Relaxed surfaces of LaPdGe (I41md)

Miller indices refer to the conventional cell with roughly a = 4.3 Å, c = 15.2 Å. A slab's termination, or an adsorbate's site, needn't be the most stable one. Unless it was free, the lattice is the bulk crystal's, which may come from another functional.

A (110) slab with Ge4La2 beyond the crystal's formula (16 Ge, 14 La and 12 Pd atoms), relaxed in r2SCAN:
42
Lattice="6.0623 0 0 0 15.1254 0 0 0 26.2491" pbc="T T F"
Ge 2.987 1.241 7.943
Ge 3.268 13.944 8.029
La 0.097 15.019 8.002
Ge 4.759 2.436 9.201
Pd 1.512 12.614 9.252
Ge 1.211 10.173 9.438
La 4.438 11.386 9.386
La 1.653 3.632 9.509
Pd 4.543 4.869 9.636
Ge 2.968 6.446 10.697
Pd 2.906 8.914 10.702
La 5.951 7.588 10.794
Pd 0.058 1.235 10.933
Ge 0.051 13.851 10.891
La 3.069 0.042 11.035
Ge 4.542 10.097 12.224
Pd 1.507 5.117 12.26
Pd 4.52 12.623 12.349
La 4.547 3.802 12.364
La 1.516 11.408 12.405
Ge 1.513 2.563 12.485
La 2.965 7.613 13.745
Ge 5.994 6.319 13.84
Pd 6.009 8.836 13.805
Ge 3.05 13.902 13.927
La 0.036 0.018 13.972
Pd 3.065 1.347 14.083
La 4.58 11.315 15.24
Ge 1.552 10.019 15.326
La 1.447 3.846 15.371
Pd 4.45 5.139 15.446
Pd 1.541 12.556 15.424
Ge 4.564 2.69 15.567
Pd 0.005 1.072 16.674
Ge 2.759 6.386 16.728
La 5.953 7.568 16.777
La 3.163 14.976 16.832
Pd 3.011 8.808 16.965
Ge 0.188 13.765 17.165
Ge 4.752 10.099 18.229
La 1.571 11.18 18.248
Ge 4.458 12.529 18.332

A (110) slab with Ge4La2 beyond the crystal's formula (12 Ge, 10 La and 8 Pd atoms), relaxed in r2SCAN:
30
Lattice="6.0623 0 0 -3.0312 7.5627 0 0 0 29.2803" pbc="T T F"
Ge 2.924 1.223 7.915
Ge 0.21 6.356 8.042
La -2.998 7.509 8.001
Ge 4.559 2.536 9.221
La 1.535 3.749 9.336
Pd -1.533 5.034 9.259
Pd -0.027 1.268 10.81
Ge 3.029 6.306 10.844
La 3.031 0.009 11.004
Ge 1.476 2.554 12.344
La 4.534 3.779 12.329
Pd 1.505 5.063 12.358
Pd 2.994 1.261 13.87
Ge -0.016 6.299 13.925
La 3.023 7.553 13.89
Ge 4.531 2.517 15.355
La 1.508 3.772 15.39
Pd -1.552 5.042 15.411
Pd -0.01 1.282 16.922
Ge 2.992 6.336 16.936
La -0.013 7.561 16.951
La -1.515 3.791 18.276
Ge 1.513 2.524 18.436
Pd 1.488 5.05 18.47
La -3.012 7.531 19.945
Pd 3.013 1.252 20.022
Ge 0.012 6.317 20.059
Ge 4.757 2.575 21.239
La 1.549 3.728 21.279
Ge -1.622 5.005 21.366

A (110) slab (20 Ge, 20 La and 20 Pd atoms), relaxed in r2SCAN with the first 30 atoms held:
60
Lattice="6.0623 0 0 0 15.1254 0 0 0 30.7959" pbc="T T F"
Pd 0 1.263 12.367
Ge 3.031 6.317 12.367
La 0 7.546 12.367
Pd 3.031 8.826 12.367
Ge 0 13.879 12.367
La 3.031 15.109 12.367
Ge 1.516 2.535 13.882
La 4.547 3.765 13.882
Pd 1.516 5.044 13.882
Ge 4.547 10.098 13.882
La 1.516 11.327 13.882
Pd 4.547 12.607 13.882
Pd 3.031 1.263 15.398
Ge 0 6.317 15.398
La 3.031 7.546 15.398
Pd 0 8.826 15.398
Ge 3.031 13.879 15.398
La 0 15.109 15.398
Ge 4.547 2.535 16.914
La 1.516 3.765 16.914
Pd 4.547 5.044 16.914
Ge 1.516 10.098 16.914
La 4.547 11.327 16.914
Pd 1.516 12.607 16.914
Pd 0 1.263 18.429
Ge 3.031 6.317 18.429
La 0 7.546 18.429
Pd 3.031 8.826 18.429
Ge 0 13.879 18.429
La 3.031 15.109 18.429
Ge 4.455 10.02 7.913
La 1.476 11.149 8.027
Pd 4.518 12.466 8.056
Pd 0.016 8.732 9.245
Ge 2.838 13.884 9.187
La 3.114 7.566 9.428
Ge 0.282 6.296 9.452
La 5.892 15.024 9.498
Pd 3.001 1.184 9.604
Ge 4.595 2.631 10.839
Pd 4.626 5.103 10.776
Pd 1.432 12.556 10.759
La 1.607 3.764 10.882
Ge 1.418 10.022 10.904
La 4.479 11.36 10.894
Ge 1.614 2.459 19.892
La 4.615 3.797 19.902
La 1.424 11.326 19.914
Pd 1.599 4.993 20.037
Ge 4.499 10.193 19.957
Pd 4.467 12.666 20.02
Pd 0.03 8.746 21.192
La 3.202 7.462 21.298
Ge 2.749 13.859 21.344
La 5.979 0.003 21.367
Pd 3.015 1.169 21.551
Ge 0.193 6.321 21.609
Pd 4.576 4.903 22.74
La 1.556 3.586 22.769
Ge 4.638 2.457 22.882

A (110) slab with Ge4La2 beyond the crystal's formula (16 Ge, 14 La and 12 Pd atoms), relaxed in r2SCAN:
42
Lattice="6.0623 0 0 0 15.1254 0 0 0 24.7335" pbc="T T F"
Ge 1.622 4.991 7.893
Ge 4.49 10.035 7.915
La 4.53 3.781 7.989
Pd 4.522 12.468 8.016
Ge 1.262 2.567 8.072
La 1.526 11.244 8.055
Ge 0.012 6.286 9.245
Pd 3.032 1.316 9.279
Pd 0.005 8.751 9.25
Ge 3.02 13.976 9.257
La 6.009 0 9.392
La 3.006 7.554 9.369
Pd 1.491 12.651 10.738
Ge 4.597 2.548 10.819
Pd 4.571 5.073 10.833
Ge 1.418 10.064 10.874
La 4.503 11.382 10.891
La 1.563 3.805 11.014
La 3.029 0.022 12.37
Pd 6.057 1.293 12.379
Ge 3.037 6.344 12.37
La 0.002 7.584 12.363
Pd 3.036 8.856 12.354
Ge 6.056 13.907 12.364
La 1.469 11.368 13.72
La 4.59 3.819 13.842
Ge 1.613 2.502 13.86
Ge 4.496 10.111 13.914
Pd 4.523 12.636 13.9
Pd 1.54 5.088 13.995
La 3.085 7.562 15.342
La 0.025 15.117 15.364
Pd 3.026 1.189 15.483
Ge 0.011 6.414 15.477
Pd 6.062 8.879 15.455
Ge 3.019 13.849 15.489
La 1.505 3.682 16.679
Pd 4.571 4.905 16.717
Ge 1.769 10.13 16.661
La 4.563 11.343 16.745
Ge 4.603 2.472 16.818
Ge 1.41 12.554 16.841

A (110) slab with La2Pd2 beyond the crystal's formula (14 Ge, 16 La and 16 Pd atoms), relaxed in r2SCAN:
46
Lattice="6.0623 0 0 0 15.1254 0 0 0 27.7647" pbc="T T F"
La 6.056 14.936 8.212
Pd 3.081 0.181 8.419
Ge 4.543 2.304 9.044
Pd 1.689 12.871 9.307
Ge 1.292 10.409 9.438
La 1.555 3.618 9.476
Pd 4.433 4.761 9.494
La 4.421 11.468 9.555
Ge 3.068 6.509 10.624
La 5.997 7.753 10.737
Pd 2.94 8.991 10.68
Pd 6.032 1.293 10.858
Ge 0.107 13.858 11.069
La 3.077 0.02 11.165
Pd 1.51 5.134 12.062
La 4.549 3.814 12.254
Ge 1.513 2.574 12.396
Ge 4.482 10.17 12.36
La 1.523 11.443 12.533
Pd 4.519 12.681 12.521
Ge 5.975 6.38 13.59
La 2.96 7.637 13.733
Pd 0.006 8.898 13.774
La 0.072 0.074 14.031
Pd 3.025 1.335 13.991
Ge 3.119 13.942 14.175
La 1.509 3.88 15.232
Pd 4.574 5.118 15.244
Ge 4.611 2.607 15.405
Ge 1.518 10.137 15.368
La 4.545 11.377 15.511
Pd 1.522 12.697 15.703
La 6.016 7.583 16.6
Ge 2.924 6.295 16.696
Pd 3.061 8.856 16.907
La 3.097 0.191 17.028
Pd 0.091 1.428 17.084
Ge 6.026 14.072 17.14
La 4.672 3.905 18.21
Ge 1.739 2.847 18.327
La 1.476 11.181 18.288
Pd 4.66 12.324 18.271
Pd 1.342 5.308 18.457
Ge 4.55 9.866 18.721
Pd 6.012 7.743 19.346
La 3.037 7.373 19.553

A (110) slab with La2Pd2 beyond the crystal's formula (14 Ge, 16 La and 16 Pd atoms), relaxed in r2SCAN:
46
Lattice="6.0623 0 0 0 15.1254 0 0 0 26.2491" pbc="T T F"
Ge 1.514 2.518 7.923
La 4.588 3.712 8.04
Pd 1.489 4.977 8.06
La 1.591 11.318 8.212
Pd 4.621 11.71 8.367
Pd 3.101 1.156 9.198
Ge 5.999 6.575 9.175
Pd 5.883 9.106 9.238
Ge 3.255 13.797 9.186
La 0.062 0.065 9.409
La 2.931 7.588 9.457
Pd 4.52 5.105 10.658
Pd 1.598 12.709 10.799
Ge 4.445 2.526 10.868
La 1.454 3.869 10.862
Ge 1.461 10.117 10.954
La 4.569 11.344 11.077
Pd 6.04 1.296 12.338
Ge 2.975 6.331 12.265
La 3.018 0.019 12.372
La 5.993 7.618 12.358
Pd 3.041 8.871 12.395
Ge 0.021 13.913 12.366
La 4.468 3.827 13.813
Pd 1.466 5.077 13.831
Ge 1.486 2.56 13.857
Pd 4.582 12.656 13.941
Ge 4.545 10.123 14.013
La 1.512 11.375 13.961
La 3.016 7.554 15.212
La 6.042 0.092 15.349
Ge 5.976 6.314 15.315
Ge 2.957 13.897 15.37
Pd 3.01 1.352 15.518
Pd 0.082 8.909 15.529
La 1.421 3.791 16.729
La 4.614 11.433 16.9
Ge 4.483 2.807 17.013
Pd 4.332 5.332 17.025
Ge 1.749 10.025 17.121
Pd 1.615 12.515 17.066
Pd 3.096 7.921 17.926
Pd 0.002 1.239 18.131
La 0.06 7.526 18.069
La 3.105 15.101 18.182
Ge 0.027 13.908 18.311

A (110) slab (10 Ge, 10 La and 10 Pd atoms), relaxed in r2SCAN:
30
Lattice="6.0623 0 0 -3.0312 7.5627 0 0 0 29.2803" pbc="T T F"
Ge 0.059 6.24 7.901
Pd 2.998 1.105 8.001
La 2.991 7.457 8.051
Ge 4.493 2.585 9.275
Pd -1.547 5.031 9.271
La 1.537 3.81 9.41
Pd 0.002 1.311 10.745
La 3.039 0.017 10.894
Ge 3.09 6.325 10.92
Ge 1.494 2.554 12.36
La -1.504 3.799 12.384
Pd 1.51 5.065 12.365
La 0.015 0.019 13.887
Pd 3.039 1.291 13.865
Ge 0.003 6.339 13.889
Ge 4.55 2.558 15.392
La 1.53 3.8 15.393
Pd -1.507 5.072 15.415
La 3.042 0.018 16.896
Pd -0.005 1.284 16.915
Ge 3.009 6.336 16.921
Ge 1.574 2.544 18.361
La -1.508 3.798 18.386
Pd 1.518 5.093 18.535
La 0.021 0.029 19.87
Pd 3 1.25 20.009
Ge -0.053 6.366 20.005
La 1.476 3.676 21.229
Pd -1.549 4.886 21.279
Ge 4.606 2.459 21.379

A (110) slab with Ge8La6 beyond the crystal's formula (18 Ge, 16 La and 10 Pd atoms), relaxed in r2SCAN:
44
Lattice="6.0623 0 0 0 15.1254 0 0 0 27.7647" pbc="T T F"
La 5.869 0.094 8.29
Ge 1.461 12.797 9.226
Ge 4.388 2.638 9.356
Ge 4.707 5.129 9.363
La 1.543 3.893 9.531
Ge 1.252 10.309 9.534
La 4.44 11.446 9.559
Ge 3.053 6.449 10.649
Pd 2.992 8.957 10.726
Pd 0.015 1.383 10.774
La 6.037 7.688 10.782
La 2.967 0.092 11.037
Ge 5.997 13.971 10.976
Pd 1.586 5.174 12.266
Ge 4.512 10.184 12.33
Ge 1.495 2.625 12.404
La 4.553 3.849 12.428
Pd 4.488 12.702 12.437
La 1.507 11.523 12.486
Ge 6.048 6.443 13.743
La 3.01 7.684 13.762
Pd 6.059 8.949 13.827
Pd 3.035 1.386 13.938
La 0.021 0.122 14.003
Ge 3.046 14.006 14.022
La 1.524 3.96 15.279
Pd 4.606 5.139 15.327
La 4.541 11.412 15.337
Ge 4.582 2.622 15.434
Ge 1.536 10.188 15.361
Pd 1.446 12.736 15.499
La 0.064 7.654 16.728
Ge 3.097 6.408 16.789
La 3.057 0.126 16.983
Pd 0.039 1.394 17.039
Pd 3.017 8.946 16.991
Ge 6.041 14.012 17.116
Ge 1.779 2.746 18.231
La 4.654 3.883 18.206
La 1.488 11.456 18.234
Ge 4.705 10.201 18.409
Ge 4.387 12.692 18.402
Ge 1.571 5.234 18.539
La 3.225 7.657 19.475

A (110) slab with Ge8La6 beyond the crystal's formula (18 Ge, 16 La and 10 Pd atoms), relaxed in r2SCAN:
44
Lattice="6.0623 0 0 0 15.1254 0 0 0 29.2803" pbc="T T F"
Ge 4.659 5.214 9.384
Ge 4.374 2.784 9.549
La 1.473 3.934 9.533
La 4.692 11.464 9.741
Pd 0.009 1.332 10.712
Ge 2.929 9.034 10.677
Ge 0.211 13.93 10.76
La 3.07 0.196 10.94
Ge 3.014 6.481 10.86
La 6.004 7.595 11.018
Pd 4.542 12.733 12.228
Ge 1.453 2.646 12.343
Pd 1.503 5.167 12.371
Ge 4.55 10.157 12.391
La 4.527 3.958 12.497
La 1.53 11.401 12.488
La 6.044 0.106 13.814
Pd 3.005 1.384 13.824
Ge 3.034 13.97 13.818
Pd 6.026 8.949 13.949
Ge 0.025 6.43 13.961
La 3 7.693 13.97
Ge 4.579 2.621 15.339
La 1.501 3.897 15.367
Pd 4.51 5.144 15.42
Pd 1.507 12.722 15.371
Ge 1.507 10.204 15.469
La 4.517 11.456 15.45
La 3.017 0.134 16.731
Pd 0.019 1.371 16.912
La 0.039 7.624 16.875
Ge 6.008 13.975 16.86
Ge 3.065 6.377 16.974
Pd 2.999 8.96 17.073
La 4.512 3.798 18.282
La 1.542 11.54 18.347
Ge 1.524 2.674 18.442
Ge 4.746 10.145 18.514
Pd 4.567 12.666 18.52
Ge 1.435 5.236 18.666
La 3.194 7.677 19.595
La 6.035 0.108 19.696
Ge 2.872 14.105 19.69
Ge 3.171 1.4 19.882

A (110) slab with La2Pd4 beyond the crystal's formula (12 Ge, 14 La and 16 Pd atoms), relaxed in r2SCAN:
42
Lattice="6.0623 0 0 0 15.1254 0 0 0 26.2491" pbc="T T F"
Pd 3.484 13.727 8.087
La 6.045 14.979 8.125
Pd 2.838 1.197 8.29
Ge 4.738 2.532 9.164
Pd 1.429 12.565 9.334
Ge 1.262 10.118 9.418
La 4.477 11.382 9.445
La 1.631 3.686 9.48
Pd 4.547 4.948 9.555
Ge 3.001 6.461 10.742
Pd 2.943 8.915 10.72
La 5.944 7.625 10.836
La 3.063 0.013 10.919
Pd 0.02 1.262 10.858
Ge 0.109 13.861 11.02
Pd 1.495 5.119 12.234
La 4.546 3.807 12.32
Ge 4.514 10.102 12.315
Ge 1.51 2.573 12.437
La 1.51 11.382 12.446
Pd 4.517 12.612 12.375
Ge 5.958 6.318 13.794
La 2.956 7.573 13.77
La 0.046 0.048 13.947
Pd 6.005 8.837 13.856
Ge 3.055 13.919 13.915
Pd 3.043 1.334 14.036
La 1.44 3.874 15.325
Ge 1.627 10.044 15.256
Ge 4.58 2.698 15.446
La 4.567 11.327 15.367
Pd 4.472 5.134 15.451
Pd 1.531 12.604 15.496
Pd 6.058 1.182 16.715
Ge 2.823 6.321 16.801
La 6.004 7.571 16.751
La 3.129 15.055 16.813
Pd 2.951 8.758 16.931
Ge 0.164 13.896 17.151
Pd 4.323 12.529 17.967
Pd 5.004 9.926 18.178
La 1.468 11.18 18.153

A (110) slab with La2Pd2 beyond the crystal's formula (8 Ge, 10 La and 10 Pd atoms), relaxed in r2SCAN:
28
Lattice="6.0623 0 0 -3.0312 7.5627 0 0 0 29.2803" pbc="T T F"
La 4.491 3.816 8.178
Pd 1.525 4.422 8.303
Ge 0.056 6.401 9.095
Pd 2.987 1.372 9.236
La 6.036 0.016 9.498
Pd -1.45 5.161 10.757
Ge 4.49 2.565 10.912
La 1.521 3.809 10.975
La 3.027 0.031 12.345
Pd 0.002 1.303 12.357
Ge 3.068 6.346 12.392
Ge 1.499 2.544 13.944
La 4.539 3.796 13.895
Pd 1.522 5.049 13.864
Ge -0.017 6.325 15.336
La 6.055 0.015 15.385
Pd 3.038 1.267 15.416
Ge 4.583 2.564 16.888
La 1.511 3.812 16.935
Pd -1.514 5.084 16.923
La 3.036 0.027 18.305
Ge 2.974 6.346 18.368
Pd 0.065 1.38 18.523
La 4.52 3.797 19.782
Pd 1.471 5.154 20.044
Ge 1.571 2.62 20.185
Pd 3.041 0.641 20.978
La 6.007 0.035 21.102

A (110) slab with La2Pd4 beyond the crystal's formula (12 Ge, 14 La and 16 Pd atoms), relaxed in r2SCAN:
42
Lattice="6.0623 0 0 0 15.1254 0 0 0 24.7335" pbc="T T F"
Ge 4.502 10.084 7.895
Pd 0.957 2.366 8.04
La 1.518 11.264 8.016
Pd 4.499 12.516 7.986
La 4.62 3.704 8.123
Pd 1.882 4.886 8.251
Pd 0.045 8.813 9.232
Ge 2.912 13.962 9.206
Ge 0.166 6.375 9.264
La 5.901 0.019 9.447
Pd 3.043 1.315 9.353
La 3.103 7.61 9.391
Pd 4.642 5.108 10.765
Pd 1.458 12.645 10.757
La 1.551 3.76 10.88
Ge 1.47 10.104 10.867
La 4.518 11.443 10.863
Ge 4.461 2.556 11.019
Ge 3.055 6.327 12.341
La 0.044 7.576 12.347
Pd 3.039 8.844 12.339
La 2.987 0.013 12.386
Pd 6.054 1.281 12.394
Ge 6.039 13.89 12.392
Ge 4.632 10.119 13.714
Ge 1.561 2.541 13.866
La 4.575 3.88 13.871
La 1.48 11.322 13.854
Pd 1.573 5.082 13.976
Pd 4.451 12.671 13.968
La 5.991 0.047 15.343
La 3.193 7.582 15.287
Pd 6.051 8.877 15.381
Pd 2.986 1.25 15.501
Ge 0.119 6.4 15.528
Ge 2.865 13.938 15.469
Pd 1.149 12.449 16.482
La 4.474 11.266 16.61
La 1.513 3.701 16.718
Pd 4.595 4.953 16.747
Pd 2.074 9.928 16.694
Ge 4.592 2.522 16.839

A (110) slab with La2 beyond the crystal's formula (9 Ge, 11 La and 9 Pd atoms), relaxed in r2SCAN:
29
Lattice="6.0623 0 0 -3.0312 7.5627 0 0 0 30.7959" pbc="T T F"
La 4.506 3.801 8.266
Ge 0.115 6.271 9.151
Pd 3.021 1.254 9.343
La 3.013 7.554 9.555
Pd -1.516 5.099 10.769
Ge 4.558 2.525 10.878
La 1.515 3.783 10.951
La -0.009 7.552 12.349
Pd -0.003 1.262 12.387
Ge 3.047 6.299 12.396
Ge 1.533 2.527 13.891
La 4.54 3.771 13.893
Pd 1.486 5.039 13.859
Pd 3.031 1.231 15.398
Ge 0 6.303 15.398
La 3.031 7.541 15.398
Ge 4.53 2.527 16.904
La 1.522 3.771 16.903
Pd -1.486 5.039 16.937
Pd 0.003 1.262 18.409
Ge 3.015 6.299 18.4
La 0.009 7.552 18.447
La -1.515 3.783 19.845
Ge 1.505 2.525 19.918
Pd 1.516 5.099 20.027
La -3.013 7.554 21.241
Pd 3.041 1.254 21.452
Ge -0.115 6.271 21.645
La 1.557 3.801 22.53

A (110) slab with La4Pd6 beyond the crystal's formula (12 Ge, 16 La and 18 Pd atoms), relaxed in r2SCAN:
46
Lattice="6.0623 0 0 0 15.1254 0 0 0 29.2803" pbc="T T F"
Pd 1.088 9.913 9.627
La 4.571 11.229 9.628
La 1.412 3.688 9.677
Pd 1.609 12.556 9.768
Pd 4.44 3.965 9.852
Ge 3.096 6.139 10.564
Ge 5.959 14.102 10.637
Pd 5.819 1.476 10.728
Pd 3.173 8.637 10.806
La 2.941 0.037 10.94
La 6.042 7.559 10.954
Pd 4.522 12.656 12.18
Pd 1.534 5.093 12.303
La 1.448 11.317 12.35
Ge 1.355 2.518 12.467
Ge 4.389 10.086 12.483
La 4.479 3.811 12.578
Ge 2.916 13.847 13.777
Pd 2.973 1.263 13.875
Ge 0.041 6.308 13.934
La 3 7.556 13.881
Pd 6.022 8.813 13.863
La 5.933 15.118 13.85
Ge 1.442 10.079 15.421
La 4.434 11.349 15.363
Pd 1.422 12.593 15.357
Ge 4.515 2.507 15.453
La 1.454 3.755 15.467
Pd 4.533 5.052 15.451
La 2.92 15.119 16.714
Ge 2.874 6.32 16.801
Ge 5.882 13.84 16.802
La 6.007 7.574 16.93
Pd 6.056 1.289 17.02
Pd 3.022 8.888 17.051
La 1.439 11.375 18.303
La 4.488 3.791 18.36
Pd 1.633 4.878 18.481
Pd 4.284 12.824 18.548
Ge 4.451 10.325 18.603
Ge 1.559 2.369 18.738
Pd 2.903 0.186 19.439
Pd 0.126 8.815 19.507
Pd 5.613 6.179 19.649
La 3.045 7.486 19.648
La 5.948 15.022 19.601
